Relaxed structures from a DFT study of these cases:
- an O vacancy with added S near the interface of amorphous HfO2 on amorphous In3GaZn2O8
- an O vacancy near the interface of amorphous HfO2 on amorphous In3GaZn2O8

They can include metastable forms and reference structures, such as a clean host or a free molecule. Learned potentials proposed many of the starting structures, and made any amorphous part.

A periodic cell (Ga10Hf40In30O159SZn20, charge +1, net moment 1 μB), relaxed in r2SCAN:
260
Lattice="11 0 0 0 11 0 0 0 26.6804" pbc="T T T"
O 4.328 5.729 0.333
In 1.722 9.251 0.268
O 5.07 10.989 0.52
Ga 0.831 4.077 0.742
O 3.463 8.248 0.743
In 9.62 1.822 0.949
O 10.509 5.39 0.904
Zn 5.071 1.864 1.061
O 0.399 7.779 1.129
O 6.983 5.289 1.434
Zn 6.908 7.389 1.429
O 7.431 9.633 1.483
O 8.855 7.329 1.598
In 9.633 9.379 1.799
O 0.573 2.609 1.907
O 0.724 10.191 1.929
In 1.871 0.944 2.017
O 1.932 5.024 2.009
In 4.861 9.488 1.967
In 3.66 6.484 2.12
Zn 7.231 0.4 2.261
In 8.875 5.251 2.316
O 3.565 2.155 2.387
Ga 0.734 6.449 2.401
O 9.248 0.393 2.481
O 6.391 2.245 2.533
Zn 5.919 4.098 2.469
O 9.127 3.187 2.743
O 5.387 7.59 2.77
O 3.149 10.406 2.965
Zn 3.02 3.771 3.299
O 2.121 7.306 3.314
O 4.588 4.998 3.487
O 5.819 10.681 3.542
O 10.522 5.874 3.661
In 1.585 9.224 3.746
Zn 4.315 0.882 3.773
Zn 7.762 2.395 3.948
In 10.986 3.412 3.94
O 10.305 9.073 3.896
O 0.719 1.286 4.216
O 7.901 5.614 4.216
In 9.995 0.116 4.512
In 5.8 6.564 4.65
In 9.266 7.359 4.655
O 1.867 3.833 4.842
O 8.054 0.671 4.943
O 7.309 8.073 4.888
In 6.681 9.929 5.321
O 3.576 1.399 5.426
O 9.809 3.658 5.623
O 7.082 3.07 5.654
O 3.901 6.884 5.727
Ga 8.1 4.639 5.825
O 1.918 9.17 5.811
In 1.601 1.379 6.155
In 2.659 5.236 6.18
O 6.329 5.47 6.338
O 4.78 9.717 6.346
O 10.78 0.082 6.5
O 9.915 7.991 6.522
Ga 3.444 8.433 6.585
Ga 4.298 0.445 6.832
Zn 5.518 3.559 6.808
In 7.668 1.419 6.948
Zn 0.358 9.193 6.953
O 7.514 10.347 7.197
O 5.61 1.559 7.422
O 8.831 5.367 7.401
O 1.044 5.583 7.391
O 3.832 4.154 7.463
In 10.597 4.027 7.617
O 2.76 0.42 7.818
O 0.902 2.349 7.894
Ga 9.138 7.122 7.896
O 9.125 2.316 8.066
Zn 6.494 6.041 8.133
O 3.037 8.092 8.41
In 10.399 0.575 8.528
O 6.407 4.044 8.736
O 7.553 7.603 8.735
Zn 1.424 6.663 8.939
O 0.612 9.727 8.858
In 7.087 9.735 9.108
O 10.413 7.052 9.226
Zn 2.193 2.053 9.317
Zn 5.46 1.306 9.436
In 2.717 9.986 9.401
In 4.413 4.44 9.484
O 4.951 10.378 9.594
O 7.33 1.103 9.697
In 8.085 3.348 9.692
O 10.129 4.271 9.732
O 9.153 10.016 9.703
O 5.38 6.384 9.761
O 4.061 2.468 9.921
O 2.739 5.583 10.14
Ga 10.585 8.784 10.245
O 10.53 1.175 10.476
In 3.746 7.377 10.532
O 2.348 0.534 10.704
Ga 9.851 5.939 10.715
O 1.34 7.766 10.704
O 8.063 5.3 11.039
In 7.038 7.106 11.03
O 1.723 3.027 11.137
In 8.627 0.547 11.241
O 6.664 9.149 11.16
O 9.209 7.676 11.326
In 10.683 3.019 11.503
O 3.503 9.13 11.558
Ga 5.127 10.123 11.584
O 8.596 2.712 11.66
Zn 0.839 0.361 11.869
In 3.545 1.941 11.945
In 2.001 4.873 12.022
O 10.97 9.631 12.034
O 10.858 5.221 12.149
O 5.398 0.894 12.204
O 4.049 4.088 12.215
O 5.437 6.882 12.508
Zn 8.201 4.328 12.743
In 1.524 8.27 12.721
O 10.827 1.52 13.091
In 9.269 8.784 13.109
O 8.266 10.725 13.082
Ga 4.576 5.485 13.299
O 2.752 6.476 13.26
S 6.236 3.545 13.397
O 2.545 0.985 13.547
O 5.2 9.935 13.679
O 10.841 7.459 13.823
O 1.221 3.935 13.928
Zn 5.92 8.146 13.964
O 7.778 7.766 14.057
Hf 6.269 0.578 14.253
Zn 3.346 10.388 14.342
O 9.092 4.691 14.375
Hf 10.973 5.565 14.391
Zn 9.675 0.706 14.523
Hf 1.102 2.045 14.688
O 2.244 8.753 14.654
O 4.314 5.364 15.122
O 5.002 1.909 15.25
O 7.985 0.604 15.367
O 0.372 10.959 15.361
Zn 8.226 6.705 15.54
Hf 3.108 7.087 15.492
O 10.325 2.495 15.57
O 4.913 8.025 15.651
Hf 5.619 3.909 15.91
O 1.463 5.922 15.855
O 9.956 5.949 16.234
O 5.832 10.786 16.202
O 2.345 2.308 16.27
O 3.032 10.657 16.284
O 7.343 2.862 16.434
Hf 9.151 3.884 16.417
O 6.872 5.448 16.354
Hf 1.232 9.775 16.682
Hf 4.221 1.096 16.959
O 7.603 7.942 17.051
Hf 5.79 8.962 17.212
Hf 7.717 0.947 17.32
O 2.466 7.88 17.323
O 4.454 3.479 17.43
O 10.746 8.292 17.37
O 0.089 4.122 17.578
O 9.42 10.707 17.649
Hf 0.572 6.395 17.66
Hf 1.988 3.329 17.925
O 9.184 2.117 18.217
O 8.587 4.696 18.202
O 5.889 1.31 18.349
Hf 7.038 6.05 18.335
Hf 8.992 8.829 18.346
O 5.247 7.428 18.428
O 4.441 9.981 18.505
O 7.18 10.047 18.539
O 1.215 10.707 18.466
O 3.296 1.871 18.722
O 2.117 5.216 18.72
O 0.836 2.17 19.142
Hf 10.421 0.595 19.232
O 5.935 4.828 19.308
Hf 10.008 3.703 19.426
Hf 3.551 8.195 19.384
Hf 5.181 3.022 19.485
O 10.626 5.893 19.506
O 8.293 7.212 19.499
O 1.441 7.751 19.763
O 9.964 9.511 19.998
Hf 2.436 0.7 20.146
Hf 5.863 10.742 20.06
O 6.773 2.462 20.535
Hf 1.482 5.807 20.648
O 9.757 1.972 20.697
O 8.657 4.523 20.716
O 3.585 6.613 20.656
O 2.663 9.738 20.747
O 4.468 1.064 20.763
O 5.028 9.073 20.899
O 0.566 0.211 21.017
O 0.425 4.019 21.05
O 4.218 3.717 21.145
Hf 9.251 6.359 21.146
Hf 0.649 9.091 21.208
O 7.288 10.676 21.413
O 2.242 1.947 21.757
O 0.059 6.996 21.889
Hf 7.474 3.497 22.015
Hf 0.244 2.17 22.097
O 7.997 7.625 22.107
Hf 4.362 5.521 22.218
O 6.376 5.211 22.384
O 2.228 5.652 22.537
Hf 3.868 9.145 22.604
Hf 4.116 2.168 22.669
Hf 8.169 9.539 22.688
O 1.927 8.579 22.831
O 10.184 9.407 22.809
O 4.158 0.04 23.13
O 8.822 5.356 23.085
O 6.165 2.373 23.271
O 8.895 2.607 23.282
O 4.771 7.382 23.275
O 4.01 4.073 23.625
O 0.567 0.683 23.735
O 0.422 3.264 23.825
Hf 7.237 6.588 23.812
Hf 1.331 6.876 23.837
O 7.242 8.649 24.285
O 8.592 10.922 24.277
O 3.201 1.85 24.575
Hf 9.711 4.208 24.552
Hf 7.499 1.709 24.693
Hf 10.488 10.249 24.704
O 6.114 0.191 24.929
O 10.909 5.913 24.902
O 3.719 9.2 24.873
O 5.737 5.797 25.004
O 2.784 6.309 25.06
Hf 4.109 0.122 25.271
Hf 1.159 1.893 25.275
O 0.569 8.503 25.25
O 8.032 3.511 25.498
O 8.388 6.268 25.503
Hf 3.852 4.306 25.597
Hf 4.467 7.381 25.604
Hf 7.262 9.89 26.091
O 10.836 0.556 26.22
O 10.585 3.117 26.2
O 9.274 9.144 26.225
O 5.295 3.135 26.336
O 2.156 3.515 26.28
Zn 6.745 4.689 26.307
Hf 10.02 7.115 26.355
O 2.377 0.311 26.519
O 6.022 8.287 26.58
O 7.902 0.964 26.664

A periodic cell (Ga10Hf40In30O159SZn20, charge +3, net moment 1 μB), relaxed in r2SCAN:
260
Lattice="11 0 0 0 11 0 0 0 26.6804" pbc="T T T"
O 7.866 0.916 0.066
O 4.338 5.723 0.341
In 1.708 9.256 0.265
O 5.058 0.014 0.541
Ga 0.837 4.092 0.75
O 3.443 8.243 0.732
O 10.499 5.408 0.912
In 9.626 1.837 0.953
Zn 4.998 1.904 1.042
O 0.356 7.807 1.154
O 6.973 5.33 1.436
Zn 6.899 7.404 1.468
O 7.428 9.597 1.5
O 8.828 7.348 1.64
In 9.669 9.378 1.792
O 0.555 2.631 1.923
O 0.719 10.215 1.93
In 1.854 0.967 2.026
O 1.915 5.04 2.026
In 4.793 9.492 1.953
Zn 7.175 0.446 2.086
In 3.639 6.484 2.113
In 8.863 5.246 2.324
O 3.538 2.188 2.381
Zn 5.898 4.121 2.445
Ga 0.715 6.462 2.416
O 9.186 0.375 2.459
O 6.361 2.259 2.511
O 9.093 3.181 2.735
O 5.361 7.61 2.768
O 3.135 10.432 2.979
Zn 2.998 3.786 3.333
O 2.106 7.334 3.304
O 5.833 10.715 3.446
O 4.574 5.005 3.484
Zn 4.326 0.914 3.743
O 10.496 5.877 3.667
In 1.556 9.247 3.74
Zn 7.715 2.391 3.939
In 10.956 3.421 3.945
O 10.28 9.085 3.897
O 0.678 1.286 4.206
O 7.867 5.619 4.217
In 9.951 0.124 4.509
In 5.761 6.568 4.649
In 9.231 7.37 4.646
O 8.012 0.682 4.935
O 1.833 3.83 4.868
O 7.271 8.076 4.886
In 6.658 9.947 5.263
O 3.551 1.453 5.376
O 7.021 3.079 5.647
O 9.751 3.636 5.611
O 3.859 6.892 5.716
Ga 8.055 4.636 5.816
O 1.86 9.208 5.797
In 1.563 1.405 6.136
In 2.627 5.241 6.208
O 4.737 9.759 6.248
O 6.276 5.47 6.345
O 10.723 0.104 6.5
O 9.861 7.995 6.524
Ga 3.405 8.472 6.512
Ga 4.268 0.482 6.766
Zn 5.47 3.58 6.827
In 7.626 1.428 6.931
Zn 0.296 9.215 6.941
O 7.439 10.36 7.177
O 0.953 5.57 7.345
O 5.566 1.586 7.41
O 8.778 5.351 7.399
O 3.809 4.198 7.514
In 10.528 4.006 7.608
O 2.733 0.46 7.756
O 0.845 2.343 7.901
Ga 9.062 7.111 7.874
O 9.069 2.325 8.063
Zn 6.396 6.038 8.149
O 2.977 8.171 8.331
In 10.351 0.6 8.535
O 7.477 7.591 8.721
O 6.348 4.072 8.769
Zn 1.254 6.572 8.933
O 0.55 9.756 8.855
In 7.029 9.723 9.072
O 10.313 7.055 9.231
Zn 2.127 2.104 9.329
In 2.657 10.065 9.33
Zn 5.4 1.288 9.406
In 4.379 4.426 9.583
O 4.885 10.371 9.588
O 7.271 1.157 9.7
In 8.034 3.352 9.688
O 9.092 10.017 9.698
O 10.071 4.26 9.754
O 5.297 6.408 9.82
O 4.001 2.437 9.906
O 2.63 5.563 10.058
Ga 10.534 8.791 10.241
In 3.57 7.428 10.282
O 10.41 1.213 10.503
O 2.283 0.534 10.702
Ga 9.804 5.94 10.732
O 1.276 7.752 10.665
O 8.006 5.3 11.036
In 6.999 7.132 10.997
O 1.67 3.019 11.142
O 6.627 9.164 11.121
In 8.526 0.52 11.23
O 9.165 7.673 11.368
O 3.478 9.052 11.547
In 10.634 3.035 11.557
Ga 5.074 10.08 11.578
O 8.499 2.738 11.714
Zn 0.774 0.384 11.857
In 3.516 1.962 11.94
In 1.996 4.879 11.986
O 10.959 9.632 12.028
O 4.091 4.135 12.088
O 5.347 0.873 12.216
O 10.819 5.204 12.155
O 5.847 6.667 12.737
In 1.581 8.294 12.683
Zn 8.175 4.526 12.773
O 10.819 1.534 13.119
In 9.322 8.805 13.143
O 8.161 10.73 13.064
Ga 4.54 5.516 13.189
O 2.833 6.497 13.198
S 6.658 2.916 13.334
O 2.567 0.997 13.553
O 5.205 9.866 13.625
O 10.924 7.441 13.794
O 1.26 3.958 13.896
Zn 6.01 8.111 14.025
Hf 6.402 0.427 14.25
O 7.888 8.019 14.305
O 9.058 4.79 14.393
Hf 0.006 5.569 14.406
Zn 3.386 10.399 14.351
Zn 9.733 0.778 14.622
O 2.297 8.745 14.645
Hf 1.166 2.068 14.692
O 4.41 5.288 15.013
O 5.091 1.93 15.168
O 0.445 0.014 15.394
O 8.086 0.43 15.437
Hf 3.155 7.079 15.47
O 10.372 2.566 15.552
Zn 8.287 6.721 15.588
O 4.954 7.989 15.673
Hf 5.682 3.886 15.862
O 1.52 5.908 15.85
O 5.837 10.771 16.184
O 2.423 2.385 16.252
O 10.017 5.949 16.256
O 3.073 10.697 16.289
O 7.419 2.803 16.36
Hf 9.164 3.909 16.443
O 6.953 5.399 16.358
Hf 1.285 9.784 16.697
Hf 4.289 1.142 16.915
O 7.62 7.9 17.121
Hf 5.825 8.951 17.235
Hf 7.778 0.92 17.348
O 2.503 7.874 17.302
O 4.628 3.464 17.407
O 10.788 8.293 17.376
O 0.106 4.114 17.602
Hf 0.631 6.409 17.672
O 9.479 10.687 17.691
Hf 1.977 3.327 17.939
O 9.222 2.103 18.232
O 8.601 4.67 18.234
O 5.931 1.296 18.337
Hf 7.056 6.041 18.36
O 5.269 7.405 18.432
Hf 9.034 8.809 18.363
O 4.482 9.955 18.52
O 7.221 10.043 18.534
O 1.266 10.694 18.483
O 3.345 1.895 18.693
O 2.165 5.2 18.721
O 0.868 2.146 19.153
Hf 10.458 0.575 19.265
Hf 10.034 3.69 19.448
O 5.967 4.831 19.371
Hf 3.586 8.184 19.393
Hf 5.232 3.013 19.494
O 10.661 5.888 19.51
O 8.318 7.189 19.525
O 1.474 7.739 19.751
O 9.998 9.487 20.022
Hf 2.485 0.689 20.12
Hf 5.896 10.733 20.061
O 6.812 2.434 20.543
O 9.796 1.96 20.724
O 8.701 4.509 20.748
Hf 1.514 5.798 20.652
O 3.608 6.603 20.664
O 4.501 1.055 20.752
O 2.702 9.726 20.752
O 5.069 9.064 20.914
O 0.617 0.196 21.026
O 0.472 4.007 21.046
O 4.255 3.7 21.153
Hf 9.282 6.354 21.158
Hf 0.69 9.082 21.214
O 7.335 10.673 21.401
O 2.282 1.936 21.741
O 0.091 6.993 21.898
Hf 7.493 3.488 22.021
Hf 0.302 2.158 22.096
O 8.028 7.622 22.122
Hf 4.386 5.508 22.214
O 6.398 5.201 22.397
O 2.252 5.644 22.544
Hf 3.897 9.141 22.606
Hf 4.133 2.162 22.671
Hf 8.191 9.538 22.686
O 1.954 8.572 22.842
O 10.201 9.419 22.82
O 4.175 0.04 23.135
O 8.836 5.352 23.108
O 6.178 2.371 23.291
O 8.869 2.607 23.327
O 4.795 7.37 23.286
O 4.024 4.067 23.627
O 0.59 0.678 23.749
O 0.425 3.255 23.828
Hf 7.245 6.579 23.804
Hf 1.345 6.869 23.831
O 7.238 8.646 24.283
O 8.582 10.919 24.313
O 3.209 1.853 24.581
Hf 9.72 4.192 24.564
Hf 7.478 1.724 24.717
Hf 10.496 10.255 24.707
O 6.116 0.183 24.942
O 10.919 5.91 24.906
O 3.743 9.196 24.877
O 5.749 5.794 25.013
O 2.799 6.306 25.067
Hf 4.109 0.12 25.271
Hf 1.171 1.896 25.287
O 0.568 8.5 25.257
O 8.384 6.268 25.519
O 8.071 3.478 25.584
Hf 3.863 4.302 25.595
Hf 4.472 7.371 25.596
Hf 7.271 9.862 26.039
O 10.822 0.571 26.23
O 10.612 3.128 26.214
O 9.275 9.138 26.236
O 5.327 3.131 26.309
O 2.174 3.512 26.303
Zn 6.772 4.706 26.305
Hf 10.026 7.106 26.34
O 2.372 0.309 26.521
O 6.031 8.298 26.608

A periodic cell (Ga10Hf40In30O159SZn20, charge +3, net moment 1 μB), relaxed in r2SCAN:
260
Lattice="11 0 0 0 11 0 0 0 26.6804" pbc="T T T"
O 7.897 0.937 0.001
O 4.342 5.735 0.333
In 1.711 9.244 0.268
O 5.063 0.004 0.52
Ga 0.828 4.082 0.746
O 3.461 8.253 0.727
O 10.488 5.384 0.909
In 9.618 1.831 0.956
Zn 5.022 1.877 1.073
O 0.383 7.779 1.133
O 6.992 5.308 1.425
Zn 6.897 7.392 1.437
O 7.412 9.62 1.48
O 8.837 7.33 1.595
In 9.619 9.376 1.785
O 0.567 2.61 1.916
O 0.69 10.208 1.906
In 1.863 0.949 2.002
O 1.927 5.052 1.982
In 4.829 9.499 1.959
In 3.641 6.501 2.112
Zn 7.185 0.429 2.161
In 8.868 5.24 2.34
O 3.553 2.154 2.414
Zn 5.901 4.116 2.426
Ga 0.715 6.448 2.414
O 9.194 0.389 2.464
O 6.4 2.269 2.501
O 9.12 3.179 2.774
O 5.376 7.607 2.76
O 3.119 10.408 2.944
Zn 3.014 3.793 3.28
O 2.098 7.328 3.309
O 4.591 5.011 3.471
O 5.795 10.715 3.498
O 10.481 5.902 3.664
In 1.523 9.242 3.702
Zn 4.249 0.858 3.819
O 10.245 9.078 3.882
Zn 7.71 2.396 3.951
In 10.994 3.365 3.966
O 0.685 1.251 4.238
O 7.863 5.602 4.254
In 9.926 0.117 4.491
In 5.758 6.56 4.646
In 9.222 7.37 4.654
O 1.848 3.939 4.78
O 7.991 0.687 4.95
O 7.261 8.061 4.93
In 6.63 9.937 5.285
O 3.504 1.364 5.474
O 9.801 3.63 5.635
O 7.054 3.085 5.697
O 3.847 6.923 5.661
Ga 8.129 4.616 5.836
O 1.852 9.338 5.755
In 1.54 1.102 6.195
In 2.627 5.272 6.164
O 4.743 9.731 6.301
O 6.267 5.454 6.378
O 10.639 0.019 6.495
O 9.915 7.905 6.533
Ga 3.36 8.486 6.501
Ga 4.269 0.431 6.879
Zn 5.524 3.591 6.854
In 7.64 1.401 6.962
Zn 0.313 9.156 6.957
O 7.419 10.345 7.2
O 5.566 1.609 7.415
O 8.811 5.294 7.436
O 3.861 4.245 7.475
O 1.066 5.492 7.473
In 10.607 3.952 7.639
O 2.753 0.293 7.891
O 0.858 2.219 7.891
Ga 9.152 7.036 7.915
O 9.088 2.315 8.072
Zn 6.375 6.048 8.187
O 2.856 8.084 8.236
In 10.324 0.56 8.533
O 7.545 7.53 8.743
O 6.334 4.082 8.797
O 0.503 9.751 8.84
Zn 1.507 6.722 8.948
In 7.023 9.636 9.082
O 10.439 7.015 9.246
Zn 2.183 1.883 9.277
Zn 5.431 1.275 9.434
In 2.65 9.766 9.501
In 4.316 4.449 9.566
O 4.989 10.341 9.6
O 7.298 1.216 9.724
In 8.032 3.348 9.708
O 9.047 10.006 9.715
O 10.087 4.233 9.76
O 4.003 2.424 9.855
O 5.296 6.414 9.853
O 2.657 5.649 10.232
Ga 10.522 8.791 10.232
O 10.426 1.152 10.502
O 2.316 0.425 10.717
Ga 9.861 5.909 10.723
O 1.341 8.012 10.687
In 7.041 7.059 11.004
O 1.702 2.962 11.138
O 8.056 5.258 11.115
In 3.795 7.158 11.143
In 8.527 0.512 11.247
O 6.691 9.092 11.201
O 9.199 7.641 11.319
In 10.681 2.988 11.49
O 3.561 9.116 11.631
Ga 5.162 10.094 11.578
O 8.575 2.707 11.725
Zn 0.777 0.348 11.831
In 3.546 1.897 11.888
O 4.024 4.079 12.063
In 2.014 4.787 12.104
O 10.81 9.674 12.07
O 5.405 0.86 12.199
O 10.832 5.196 12.189
O 5.464 6.694 12.583
Zn 8.38 4.338 12.799
In 1.37 8.341 12.76
O 10.858 1.516 13.111
In 9.156 8.768 13.099
O 8.156 10.739 13.119
Ga 5.007 5.028 13.247
O 2.608 6.573 13.191
O 2.641 0.984 13.565
S 6.521 3.321 13.563
O 5.276 9.874 13.687
O 10.751 7.484 13.876
O 1.251 3.929 13.973
Zn 5.916 8.054 14
O 7.763 7.659 14.072
Hf 6.351 0.532 14.212
Zn 3.416 10.338 14.296
Hf 0.018 5.598 14.415
O 9.191 4.651 14.457
Zn 9.739 0.697 14.578
Hf 1.197 2.004 14.665
O 2.251 8.756 14.653
O 4.389 5.265 14.976
O 5.131 1.993 15.252
Hf 3.146 7.017 15.336
O 0.441 10.931 15.342
O 8.03 0.703 15.402
O 10.424 2.418 15.605
Zn 8.289 6.721 15.62
O 4.899 7.982 15.675
O 1.509 5.923 15.856
Hf 5.699 3.959 16.029
O 3.112 10.652 16.25
O 5.863 10.805 16.165
O 2.424 2.303 16.263
O 9.996 5.936 16.315
Hf 9.316 3.811 16.424
O 6.835 5.565 16.422
O 7.434 2.969 16.605
Hf 1.32 9.746 16.656
Hf 4.242 1.13 16.916
O 7.609 8.026 17.035
Hf 5.776 9.027 17.184
O 2.493 7.851 17.281
Hf 7.753 0.99 17.354
O 10.782 8.32 17.364
O 4.441 3.551 17.471
O 0.158 4.104 17.59
Hf 0.68 6.459 17.692
O 9.442 10.753 17.663
Hf 2.07 3.338 17.922
O 9.258 2.17 18.237
O 8.67 4.768 18.212
O 5.898 1.324 18.316
Hf 9.028 8.865 18.327
Hf 6.942 6.209 18.362
O 1.273 10.705 18.446
O 5.287 7.454 18.451
O 4.454 9.978 18.502
O 7.194 10.078 18.532
O 3.348 1.854 18.701
O 2.168 5.219 18.738
Hf 10.492 0.591 19.23
O 0.912 2.174 19.153
O 6.086 4.763 19.258
Hf 3.549 8.202 19.387
Hf 5.216 2.99 19.503
Hf 10.151 3.681 19.483
O 10.655 5.867 19.489
O 8.338 7.223 19.473
O 1.45 7.73 19.718
O 10 9.527 19.982
Hf 2.487 0.686 20.132
Hf 5.898 10.732 20.071
O 6.816 2.424 20.531
O 9.838 1.955 20.713
O 8.714 4.476 20.693
Hf 1.524 5.803 20.665
O 3.611 6.623 20.662
O 2.689 9.709 20.729
O 4.507 1.069 20.754
O 5.057 9.074 20.898
O 0.625 0.189 21.014
O 4.263 3.729 21.136
O 0.5 4.01 21.07
Hf 9.271 6.334 21.138
Hf 0.668 9.084 21.208
O 7.324 10.671 21.412
O 2.287 1.936 21.747
O 0.077 6.983 21.865
Hf 7.509 3.484 22.009
Hf 0.306 2.13 22.129
O 8.024 7.609 22.088
Hf 4.383 5.521 22.244
O 6.401 5.203 22.359
O 2.253 5.655 22.547
Hf 3.89 9.137 22.606
Hf 4.143 2.164 22.68
Hf 8.196 9.523 22.679
O 1.946 8.565 22.817
O 10.212 9.405 22.799
O 4.171 0.037 23.121
O 8.84 5.331 23.059
O 6.189 2.371 23.267
O 8.903 2.595 23.292
O 4.802 7.377 23.272
O 4.027 4.064 23.629
O 0.597 0.669 23.738
O 0.439 3.251 23.835
Hf 7.25 6.573 23.797
Hf 1.343 6.875 23.849
O 7.264 8.63 24.269
O 8.601 10.906 24.278
O 3.219 1.846 24.578
Hf 9.719 4.197 24.558
Hf 7.508 1.699 24.692
Hf 10.499 10.243 24.707
O 6.122 0.176 24.92
O 10.921 5.902 24.903
O 3.736 9.191 24.858
O 5.748 5.787 24.99
O 2.797 6.304 25.061
O 0.577 8.495 25.245
Hf 4.115 0.113 25.269
Hf 1.173 1.888 25.292
O 8.047 3.487 25.516
O 8.401 6.235 25.48
Hf 3.856 4.304 25.607
Hf 4.481 7.375 25.6
Hf 7.273 9.87 26.06
O 10.829 0.558 26.215
O 10.596 3.114 26.206
O 9.278 9.132 26.22
O 2.167 3.501 26.298
Zn 6.763 4.688 26.299
O 5.299 3.144 26.353
Hf 10.019 7.096 26.356
O 2.374 0.303 26.513
O 6.038 8.283 26.566
